Relaxed structures: Fm-3m SrS(100) on P-4m2 AlInAs2(100) [zincblende (110)]

4 cells of SrS(100) on 3 of AlInAs2(100), with [001] along [001]; the film is strained by +3.1% and −2.1% in the plane and +0.1% along its normal. The learned potential PET-MAD placed the film on the substrate, for up to three pairs of terminations. DFT then relaxed up to 6 Å on each side of the interface, with the rest of the substrate held and the rest of the film rigid, and the same atoms of each slab alone.

The interface (18 Al, 36 As, 18 In, 24 S and 24 Sr atoms), relaxed in r2SCAN+rVV10:
120
Lattice="0 5.8982 0 -12.4194 0 0 0 0 56" pbc="T T F"
As -10.351 4.077 7.455
As -6.212 4.077 7.455
As -2.072 4.077 7.455
In -8.281 5.458 8.109
In -4.142 5.458 8.109
In -0.002 5.458 8.109
Al -10.348 2.947 9.636
Al -6.208 2.947 9.636
Al -2.068 2.947 9.636
As -8.278 1.599 9.701
As -4.139 1.599 9.701
As 0.001 1.599 9.701
As -10.346 4.267 11.758
As -6.206 4.267 11.758
As -2.066 4.267 11.758
In -12.415 5.884 11.797
In -8.275 5.884 11.797
In -4.136 5.884 11.797
As -8.28 1.601 13.842
As -4.14 1.601 13.842
As 0 1.601 13.842
Al -10.35 2.949 13.842
Al -6.21 2.949 13.842
Al -2.07 2.949 13.842
In -8.28 0 15.912
In -4.14 0 15.912
In 0 0 15.912
As -10.35 4.297 15.912
As -6.21 4.297 15.912
As -2.07 4.297 15.912
As -8.28 1.601 17.982
As -4.14 1.601 17.982
As 0 1.601 17.982
Al -10.35 2.949 17.982
Al -6.21 2.949 17.982
Al -2.07 2.949 17.982
In -8.28 0 20.052
In -4.14 0 20.052
In 0 0 20.052
As -10.35 4.297 20.052
As -6.21 4.297 20.052
As -2.07 4.297 20.052
As -8.28 1.601 22.122
As -4.14 1.601 22.122
As 0 1.601 22.122
Al -10.35 2.949 22.122
Al -6.21 2.949 22.122
Al -2.07 2.949 22.122
In -8.28 0 24.191
In -4.14 0 24.191
In 0 0 24.191
As -10.35 4.297 24.191
As -6.21 4.297 24.191
As -2.07 4.297 24.191
Al -10.365 2.915 26.209
Al -6.205 2.912 26.206
As -8.285 1.57 26.274
As -4.126 1.581 26.286
As -0.023 1.581 26.287
Al -2.074 2.982 26.317
As -10.393 4.308 28.238
As -6.181 4.3 28.236
In -4.108 0.031 28.422
In -0.049 0.037 28.429
In -8.285 5.836 28.353
As -2.078 4.29 28.478
Al -10.356 2.49 29.825
Al -6.22 2.478 29.817
Al -2.087 2.806 30.525
As -8.288 1.403 30.551
As -12.402 1.484 30.628
As -4.18 1.468 30.627
S -2.116 3.231 32.859
Sr -2.137 0.204 33.362
Sr -8.349 0.09 33.582
Sr -11.352 2.994 33.558
Sr -5.346 2.991 33.55
S -11.431 0.02 33.71
S -5.264 0.018 33.7
S -8.35 3.067 33.653
S -2.139 0.109 36.441
Sr -11.446 0.068 36.57
S -8.347 0.088 36.607
Sr -5.251 0.067 36.565
S -11.519 3.013 36.56
Sr -8.349 3.034 36.576
S -5.177 3.013 36.553
Sr -2.137 3.056 36.597
S -11.453 0.08 39.568
Sr -8.348 0.08 39.568
S -5.243 0.08 39.568
Sr -2.139 0.08 39.568
Sr -11.453 3.029 39.568
S -8.348 3.029 39.568
Sr -5.243 3.029 39.568
S -2.139 3.029 39.568
Sr -11.453 0.08 42.583
S -8.348 0.08 42.583
Sr -5.243 0.08 42.583
S -2.139 0.08 42.583
S -11.453 3.029 42.583
Sr -8.348 3.029 42.583
S -5.243 3.029 42.583
Sr -2.139 3.029 42.583
S -11.452 0.085 45.584
Sr -8.341 0.083 45.6
S -5.242 0.085 45.584
Sr -2.131 0.083 45.6
Sr -11.446 3.032 45.6
S -8.347 3.034 45.584
Sr -5.236 3.032 45.6
S -2.137 3.034 45.584
Sr -11.45 0.081 48.536
Sr -5.24 0.081 48.536
Sr -8.345 3.03 48.536
Sr -2.136 3.03 48.536
S -8.345 0.083 48.583
S -2.135 0.083 48.583
S -11.45 3.032 48.583
S -5.24 3.032 48.583

The strained slab of Fm-3m SrS(100) alone (24 S and 24 Sr atoms), relaxed in r2SCAN+rVV10:
48
Lattice="0 5.8982 0 -12.4194 0 0 0 0 28.8" pbc="T T F"
S -11.456 0.047 6.894
Sr -8.351 0.045 6.941
S -5.246 0.047 6.894
Sr -2.142 0.045 6.941
Sr -11.456 2.995 6.941
S -8.351 2.996 6.894
Sr -5.247 2.995 6.941
S -2.141 2.996 6.894
Sr -11.458 0.046 9.874
S -8.353 0.047 9.891
Sr -5.248 0.046 9.874
S -2.144 0.047 9.891
S -11.458 2.997 9.891
Sr -8.353 2.995 9.874
S -5.248 2.997 9.891
Sr -2.143 2.995 9.874
S -11.46 0.046 12.891
Sr -8.355 0.046 12.891
S -5.25 0.046 12.891
Sr -2.145 0.046 12.891
Sr -11.46 2.995 12.891
S -8.355 2.995 12.891
Sr -5.25 2.995 12.891
S -2.145 2.995 12.891
Sr -11.46 0.046 15.906
S -8.355 0.046 15.906
Sr -5.25 0.046 15.906
S -2.145 0.046 15.906
S -11.46 2.995 15.906
Sr -8.355 2.995 15.906
S -5.25 2.995 15.906
Sr -2.145 2.995 15.906
Sr -8.347 0.048 18.924
Sr -2.138 0.048 18.924
S -11.458 0.05 18.907
S -5.248 0.05 18.907
Sr -11.452 2.997 18.924
S -8.353 2.999 18.907
Sr -5.242 2.997 18.924
S -2.144 2.999 18.907
Sr -11.457 0.047 21.859
S -8.351 0.048 21.906
Sr -5.247 0.047 21.859
S -2.142 0.048 21.906
S -11.456 2.998 21.906
Sr -8.352 2.996 21.859
S -5.246 2.998 21.906
Sr -2.142 2.996 21.859

The interface (18 Al, 36 As, 18 In, 24 S and 24 Sr atoms), relaxed in r2SCAN+rVV10:
120
Lattice="0 5.8982 0 -12.4194 0 0 0 0 56" pbc="T T F"
As -8.284 1.471 7.407
As -4.144 1.471 7.407
As -0.004 1.471 7.407
Al -10.353 2.555 8.15
Al -6.213 2.555 8.15
Al -2.074 2.555 8.15
In -12.418 0.035 9.639
In -8.278 0.035 9.639
In -4.138 0.035 9.639
As -10.349 4.321 9.817
As -6.209 4.321 9.817
As -2.07 4.321 9.817
As -8.28 1.577 11.804
As -4.14 1.577 11.804
As 0 1.577 11.804
Al -10.35 2.933 11.859
Al -6.21 2.933 11.859
Al -2.07 2.933 11.859
In -8.28 0 13.902
In -4.14 0 13.902
In 0 0 13.902
As -10.35 4.297 13.902
As -6.21 4.297 13.902
As -2.07 4.297 13.902
As -8.28 1.601 15.972
As -4.14 1.601 15.972
As 0 1.601 15.972
Al -10.35 2.949 15.972
Al -6.21 2.949 15.972
Al -2.07 2.949 15.972
In -8.28 0 18.042
In -4.14 0 18.042
In 0 0 18.042
As -10.35 4.297 18.042
As -6.21 4.297 18.042
As -2.07 4.297 18.042
As -8.28 1.601 20.112
As -4.14 1.601 20.112
As 0 1.601 20.112
Al -10.35 2.949 20.112
Al -6.21 2.949 20.112
Al -2.07 2.949 20.112
In -8.28 0 22.182
In -4.14 0 22.182
In 0 0 22.182
As -10.35 4.297 22.182
As -6.21 4.297 22.182
As -2.07 4.297 22.182
As -8.28 1.601 24.252
As -4.14 1.601 24.252
As 0 1.601 24.252
Al -10.35 2.949 24.252
Al -6.21 2.949 24.252
Al -2.07 2.949 24.252
As -10.314 4.285 26.323
As -6.246 4.285 26.323
As -2.069 4.3 26.292
In -12.388 5.871 26.286
In -4.17 5.869 26.284
In -8.28 0.057 26.4
As -4.175 1.616 28.349
Al -2.07 2.9 28.325
As -12.385 1.617 28.352
Al -10.31 3.008 28.45
Al -6.25 3.006 28.447
As -8.28 1.605 28.562
In -4.114 5.492 29.931
In -0.029 5.494 29.936
As -2.072 4.037 30.473
In -8.277 5.684 30.519
As -10.369 4.142 30.615
As -6.19 4.137 30.614
S -8.264 5.894 33.247
Sr -8.26 2.897 33.473
Sr -2.05 2.814 33.598
Sr -11.427 5.704 33.632
Sr -5.093 5.704 33.63
S -2.049 5.788 33.641
S -11.39 2.734 33.713
S -5.13 2.734 33.711
S -8.26 2.834 36.507
Sr -11.374 2.787 36.599
Sr -5.146 2.787 36.598
S -2.051 2.811 36.62
S -11.322 5.733 36.597
S -5.2 5.734 36.596
Sr -8.261 5.781 36.575
Sr -2.05 5.757 36.593
S -11.366 2.802 39.594
Sr -8.261 2.802 39.594
S -5.156 2.802 39.594
Sr -2.051 2.802 39.594
Sr -11.366 5.752 39.594
S -8.261 5.752 39.594
Sr -5.156 5.752 39.594
S -2.051 5.752 39.594
Sr -11.366 2.802 42.609
S -8.261 2.802 42.609
Sr -5.156 2.802 42.609
S -2.051 2.802 42.609
S -11.366 5.752 42.609
Sr -8.261 5.752 42.609
S -5.156 5.752 42.609
Sr -2.051 5.752 42.609
S -11.364 2.807 45.61
Sr -8.253 2.805 45.626
S -5.154 2.807 45.61
Sr -2.044 2.805 45.626
Sr -11.358 5.754 45.626
S -8.259 5.756 45.61
Sr -5.148 5.754 45.626
S -2.05 5.756 45.61
Sr -11.363 2.804 48.561
S -8.257 2.805 48.608
Sr -5.153 2.804 48.561
S -2.047 2.805 48.608
S -11.362 5.754 48.608
Sr -8.258 5.753 48.561
S -5.152 5.754 48.608
Sr -2.048 5.753 48.561
